Relaxed structures from a DFT study of amorphous RuSi; melt-quenched

They can include metastable forms, forms that only their symmetry keeps from distorting, and reference structures, such as a clean host or a free molecule. Many lattices were held, and may come from another functional. Learned potentials proposed many of the starting structures, and made any amorphous part.

A cell of the glass (70 Ru and 70 Si atoms), relaxed in PBEsol with its volume free:
140
Lattice="12.3404 0 0 0 12.3404 0 0 0 12.3404" pbc="T T T"
Ru 7.725 9.049 0.054
Si 0.417 10.9 0.129
Si 6.256 7.063 0.24
Ru 1.894 2.901 0.255
Si 10.062 9.606 0.31
Si 2.9 5.086 0.388
Ru 11.19 7.432 0.543
Ru 5.967 4.75 0.612
Si 8.154 3.818 0.76
Ru 4.849 8.938 0.757
Si 6.997 1.034 0.943
Si 2.543 8.703 1.129
Ru 9.349 1.679 1.186
Ru 4.366 1.093 1.256
Si 2.187 0.299 1.385
Si 10.162 5.34 1.413
Ru 8.447 11.476 1.357
Ru 0.219 4.939 1.603
Si 8.869 7.458 1.6
Ru 12.322 0.908 1.771
Ru 4.121 6.534 1.861
Si 6.691 10.043 1.931
Si 4.209 10.925 1.889
Si 11.1 3.055 1.988
Si 10.616 11.613 2.033
Ru 4.013 3.776 2.261
Ru 1.085 7.419 2.3
Ru 1.277 10.46 2.325
Si 1.737 3.161 2.52
Si 11.704 9.041 2.462
Ru 6.85 2.788 2.67
Ru 8.208 5.363 2.738
Ru 6.753 7.842 2.744
Ru 9.378 9.34 2.894
Ru 6.101 12.08 2.881
Si 5.763 5.356 3.114
Si 2.371 5.582 3.133
Ru 10.847 6.837 3.146
Si 4.475 8.41 3.167
Si 8.305 0.902 3.298
Si 4.6 1.865 3.538
Ru 3.3 12.073 3.711
Ru 9.52 2.87 3.77
Si 10.965 0.932 3.92
Ru 0.023 2.794 4.002
Si 1.813 8.78 4.117
Ru 11.304 10.944 4.146
Si 11.807 5.028 4.174
Si 8.751 7.388 4.223
Si 6.436 9.723 4.356
Ru 8.327 11.204 4.52
Si 1.839 1.34 4.569
Si 7.585 3.998 4.697
Si 1.23 11.136 4.717
Ru 2.511 3.831 4.777
Ru 1.12 6.634 4.946
Ru 5.273 3.805 5.002
Ru 6.588 1.24 5.08
Ru 3.959 6.609 5.103
Ru 3.897 9.571 5.084
Ru 6.816 6.363 5.16
Si 5.039 11.751 5.236
Ru 9.675 5.264 5.311
Si 10.01 9.357 5.331
Si 11.282 7.248 5.748
Ru 3.903 1.604 5.81
Si 10.63 2.645 5.883
Ru 0.048 0.69 6.02
Si 10.228 11.666 6.077
Si 5.564 8.171 6.218
Ru 0.35 9.177 6.187
Ru 12.25 4.349 6.441
Si 2.322 5.294 6.541
Si 2.509 7.996 6.533
Ru 2.598 11.725 6.538
Ru 8.42 2.948 6.627
Si 7.957 0.386 6.738
Ru 8.985 7.66 6.663
Si 7.987 10.085 6.672
Si 1.801 2.566 6.758
Si 5.251 5.415 6.778
Si 6.064 2.354 7.122
Si 8.037 5.221 7.142
Si 3.974 10.115 7.54
Ru 5.514 12.164 7.544
Si 10.55 5.885 7.575
Si 0.298 11.169 7.609
Ru 10.039 0.891 7.664
Ru 4.126 3.618 7.681
Ru 0.533 6.693 7.704
Ru 10.316 10.049 7.877
Si 11.837 2.569 7.971
Ru 6.522 6.852 8.022
Si 3.64 1.093 8.205
Ru 3.561 6.423 8.235
Ru 6.218 9.525 8.227
Ru 1.241 0.999 8.526
Ru 1.641 4.149 8.619
Si 11.858 8.517 8.676
Ru 2.152 8.997 8.714
Si 8.392 8.56 8.822
Ru 8.044 11.384 8.789
Si 9.29 3.523 8.949
Ru 7.597 1.726 8.996
Ru 8.837 6.114 9.257
Si 4.687 8.11 9.345
Si 5.744 3.24 9.439
Ru 11.46 4.632 9.395
Si 2.081 11.32 9.543
Si 10.234 11.849 9.628
Si 1.55 6.416 9.767
Si 3.64 4.719 9.89
Ru 4.295 10.631 9.907
Si 6.138 12.236 9.922
Ru 10.924 1.828 10.057
Ru 3.288 2.425 10.108
Ru 12.216 10.544 10.067
Si 6.428 5.94 10.246
Si 0.861 2.69 10.307
Ru 10.113 8.596 10.472
Si 6.509 9.698 10.547
Ru 7.631 3.994 10.665
Si 10.566 6.298 10.845
Si 2.981 8.648 11.037
Si 3.855 0.379 11.211
Si 8.669 1.888 11.231
Si 0.117 8.537 11.169
Ru 1.191 0.477 11.281
Ru 5.991 1.757 11.331
Ru 4.288 6.538 11.255
Si 8.404 11.149 11.269
Si 0.349 4.75 11.561
Ru 10.309 3.85 11.909
Ru 1.466 6.861 12.033
Ru 10.624 11.979 11.989
Ru 8.49 6.146 12.072
Si 11.73 1.944 12.207
Si 4.314 3.119 12.24
Ru 2.911 10.771 12.292
Ru 5.884 11.396 12.262

A cell of the glass (70 Ru and 70 Si atoms), relaxed in PBEsol with its volume free:
140
Lattice="12.3893 0 0 0 12.3893 0 0 0 12.3893" pbc="T T T"
Si 12.056 11.726 0.043
Ru 6.199 3.219 0.075
Si 5.973 0.758 0.313
Si 8.255 1.896 0.345
Ru 7.666 6.185 0.404
Si 3.096 7.647 0.415
Si 11.293 8.245 0.453
Ru 5.418 7.682 0.776
Ru 5.423 10.308 0.844
Ru 7.807 11.665 0.796
Si 10.85 2.69 0.976
Si 1.968 5.359 0.961
Ru 12.094 4.74 1.211
Ru 7.668 9.046 1.181
Ru 1.018 7.516 1.419
Ru 1.684 11.682 1.353
Si 5.505 5.181 1.516
Ru 3.612 3.645 1.562
Si 0.976 2.705 1.661
Ru 8.857 3.87 1.667
Si 9.969 11.602 1.689
Ru 11.865 10.14 1.915
Ru 11.783 0.8 1.995
Ru 3.428 9.148 2.208
Si 3.866 11.63 2.167
Si 8.888 6.737 2.341
Ru 7.066 1.488 2.503
Ru 3.527 6.38 2.531
Si 6.444 11.449 2.707
Si 9.561 1.704 2.933
Si 4.82 2.221 2.929
Ru 11.045 7.601 2.862
Si 10.598 4.895 3.016
Si 5.678 8.883 3.05
Ru 6.567 6.62 3.069
Si 1.279 9.015 3.13
Si 0.559 5.972 3.176
Ru 2.135 1.36 3.256
Si 7.109 3.705 3.42
Si 2.561 3.752 3.638
Ru 8.385 8.783 3.579
Si 10.284 10.081 3.609
Ru 8.658 11.839 3.716
Si 0.295 11.931 3.752
Ru 0.147 3.519 3.866
Ru 4.892 4.428 3.993
Ru 4.688 0.239 4.092
Ru 2.4 11.034 4.069
Ru 8.727 5.111 4.492
Ru 10.935 1.085 4.723
Ru 12.231 9.667 4.827
Ru 6.61 10.376 4.783
Si 4.128 6.543 4.854
Si 6.802 0.575 5.012
Si 10.208 7.878 5.019
Ru 2.737 8.42 4.959
Si 10.5 3.317 5.127
Ru 2.002 5.562 5.056
Ru 11.45 5.813 5.12
Si 6.394 5.743 5.23
Si 0.849 1.707 5.404
Si 0.63 7.513 5.437
Si 4.342 10.124 5.365
Ru 3.129 2.65 5.745
Si 2.998 0.214 5.828
Si 7.889 8.156 5.799
Si 9.055 0.474 5.916
Ru 9.316 10.118 5.923
Si 5.412 3.23 5.988
Ru 5.574 8.02 5.988
Si 7.929 3.784 6.298
Ru 0.709 11.874 6.258
Si 1.85 9.771 6.606
Ru 0.547 3.753 6.654
Ru 5.28 11.807 6.77
Si 11.036 11.416 7.01
Ru 7.024 1.766 7.077
Ru 10.048 4.387 7.119
Ru 7.684 6.099 7.071
Ru 11.386 8.144 7.077
Si 2.718 4.935 7.244
Si 7.234 10.413 7.246
Ru 11.268 1.458 7.502
Si 12.02 5.839 7.481
Ru 1.781 7.357 7.554
Si 4.156 1.113 7.821
Si 4.139 7.812 7.795
Si 9.123 2.245 8.042
Si 2.019 2.65 8.035
Si 9.7 6.773 8.001
Ru 2.759 11.372 8.101
Ru 8.942 12.006 8.149
Ru 4.543 3.32 8.222
Si 6.769 7.976 8.324
Si 9.928 9.753 8.298
Si 5.963 5.283 8.479
Ru 0.277 9.99 8.554
Si 0.691 0.1 8.685
Ru 5.256 9.786 8.67
Si 6.526 12.355 8.739
Si 11.671 3.394 8.781
Ru 8.009 4.076 8.955
Ru 3.755 5.941 9.121
Si 2.597 9.256 9.232
Ru 1.025 5.084 9.271
Si 0.27 7.532 9.351
Si 10.313 0.897 9.696
Ru 10.534 5.322 9.703
Ru 7.956 9.578 9.714
Ru 2.821 1.493 9.894
Ru 7.984 6.628 9.867
Ru 10.444 8.18 9.907
Si 4.115 11.758 9.926
Si 6.078 3.025 10.023
Si 3.227 3.892 10.089
Ru 7.905 1.436 10.154
Ru 12.382 1.64 10.367
Ru 4.08 8.089 10.713
Si 11.783 10.083 10.708
Si 8.618 11.595 10.733
Si 2.096 6.493 10.84
Si 5.833 6.528 10.834
Ru 1.446 11.465 10.799
Ru 6.245 11.518 10.879
Si 12.044 4.075 11.149
Si 6.087 9.177 11.133
Si 7.898 4.41 11.248
Ru 9.917 3.123 11.254
Ru 1.313 8.762 11.257
Ru 12.092 6.51 11.481
Si 8.622 8.098 11.61
Ru 1.763 3.42 11.842
Ru 3.977 5.432 11.918
Ru 10.087 0.573 12.002
Si 4.027 2.284 12.061
Si 9.954 5.539 12.145
Ru 9.895 10.089 12.092
Ru 3.865 12.339 12.144
Si 1.676 1.062 12.164
Si 3.053 10.096 12.279

A cell of the glass (70 Ru and 70 Si atoms), relaxed in PBEsol with its volume free:
140
Lattice="12.3346 0 0 0 12.3346 0 0 0 12.3346" pbc="T T T"
Ru 3.962 1.007 0.019
Si 7.31 9.747 0.183
Si 0.185 10.611 0.188
Si 6.044 2.147 0.328
Ru 11.845 8.328 0.266
Si 8.768 0.825 0.38
Si 8.133 5.134 0.542
Si 2.081 7.534 0.546
Ru 3.29 5.549 0.604
Si 12.297 3.341 0.782
Ru 7.078 7.367 0.835
Si 2.328 11.716 0.751
Ru 0.116 0.479 0.865
Ru 10.334 4.596 1.028
Si 4.768 11.267 1.169
Ru 1.976 2.389 1.442
Si 4.563 7.519 1.374
Ru 0.55 6.057 1.689
Si 10.505 6.865 1.732
Ru 3.119 9.529 1.726
Ru 8.657 11.083 1.71
Ru 4.586 3.289 1.849
Ru 7.733 3.122 1.904
Ru 10.397 1.904 2.046
Si 10.619 9.473 1.989
Si 6.178 5.128 2.098
Si 8.358 8.673 2.424
Ru 6.035 9.454 2.44
Ru 6.248 0.839 2.504
Si 3.767 1.061 2.531
Si 2.375 4.459 2.479
Si 0.787 8.347 2.518
Si 10.883 11.885 2.458
Ru 8.426 5.796 2.871
Si 8.585 0.941 3.041
Ru 12.089 3.893 3.136
Ru 1.752 12.212 3.122
Si 0.301 1.629 3.187
Ru 4.336 6 3.254
Si 6.435 7.208 3.333
Si 9.628 3.742 3.374
Si 4.043 8.484 3.609
Ru 4.334 11.275 3.62
Si 7.169 11.253 3.628
Si 5.922 3.004 3.7
Ru 11.93 10.227 3.83
Si 11.89 6.237 3.889
Ru 10.145 7.907 3.895
Si 1.992 9.969 3.879
Ru 2.791 2.692 4.105
Ru 1.773 5.397 4.495
Ru 9.442 11.545 4.501
Ru 7.757 9.135 4.776
Si 5.444 0.559 4.914
Ru 7.634 1.94 4.939
Ru 6.446 5.031 4.937
Ru 10.94 2.056 4.978
Ru 0.85 8.018 4.988
Si 4.076 4.53 5.099
Si 8.159 6.747 5.095
Si 5.65 9.961 5.13
Ru 10.04 5.202 5.25
Si 0.677 3.418 5.294
Ru 5.391 7.575 5.445
Si 2.79 11.832 5.382
Si 11.58 12.082 5.447
Si 3.044 7.071 5.567
Si 11.233 9.139 5.76
Ru 3.441 9.525 5.768
Ru 1.262 1.133 5.959
Ru 5.155 2.612 5.969
Ru 7.106 11.695 6.185
Si 9.4 2.979 6.376
Si 11.632 6.528 6.464
Si 9.014 10.187 6.49
Ru 0.871 10.618 6.451
Ru 9.488 7.795 6.722
Ru 2.635 3.711 6.798
Ru 7.484 3.985 7.128
Si 6.263 6.254 7.136
Si 3.282 1.435 7.242
Ru 9.595 0.181 7.258
Si 7.3 1.588 7.305
Si 11.542 1.67 7.321
Ru 11.754 4.05 7.327
Ru 1.461 6.5 7.317
Si 5.252 10.609 7.379
Ru 7.015 8.963 7.64
Si 9.653 5.147 7.688
Si 1.918 8.823 7.679
Si 3.54 5.531 7.928
Ru 4.133 7.811 7.897
Ru 11.936 8.46 8.007
Si 11.421 10.973 8.019
Si 4.943 3.331 8.136
Ru 5.318 0.603 8.155
Si 1.249 12.134 8.291
Ru 3.195 10.74 8.39
Si 7.81 11.252 8.575
Ru 1.284 2.192 8.74
Ru 7.929 6.297 8.738
Ru 9.575 2.825 8.8
Si 1.453 4.593 8.753
Ru 9.556 9.677 8.76
Si 10.039 7.382 9.134
Ru 11.523 0.615 9.439
Ru 5.308 5.601 9.422
Si 7.227 3.992 9.453
Si 5.792 8.047 9.505
Ru 12.032 5.99 9.568
Si 11.676 3.462 9.693
Ru 5.898 10.61 9.746
Si 9.14 0.756 9.811
Si 3.539 9.037 9.942
Ru 2.619 6.485 10.044
Si 6.533 0.75 10.137
Si 0.616 8.078 10.17
Ru 5.167 2.782 10.34
Ru 11.782 10.235 10.33
Si 4.112 12.033 10.306
Si 2.914 2.115 10.483
Ru 7.768 8.591 10.467
Ru 1.727 12.221 10.7
Si 9.546 4.273 10.884
Si 3.637 4.438 10.927
Si 7.269 6.343 10.956
Ru 8.764 11.076 11.05
Ru 1.287 4.016 11.117
Si 0.546 1.778 11.207
Ru 7.863 2.533 11.221
Si 10 9.043 11.267
Si 4.606 6.801 11.4
Ru 9.655 6.582 11.461
Ru 1.971 9.411 11.584
Si 10.814 12.091 11.59
Ru 10.614 2.227 11.708
Si 11.966 5.827 11.876
Ru 5.086 9.048 11.896
Ru 5.931 4.732 12.052
Ru 6.572 12.087 12.228
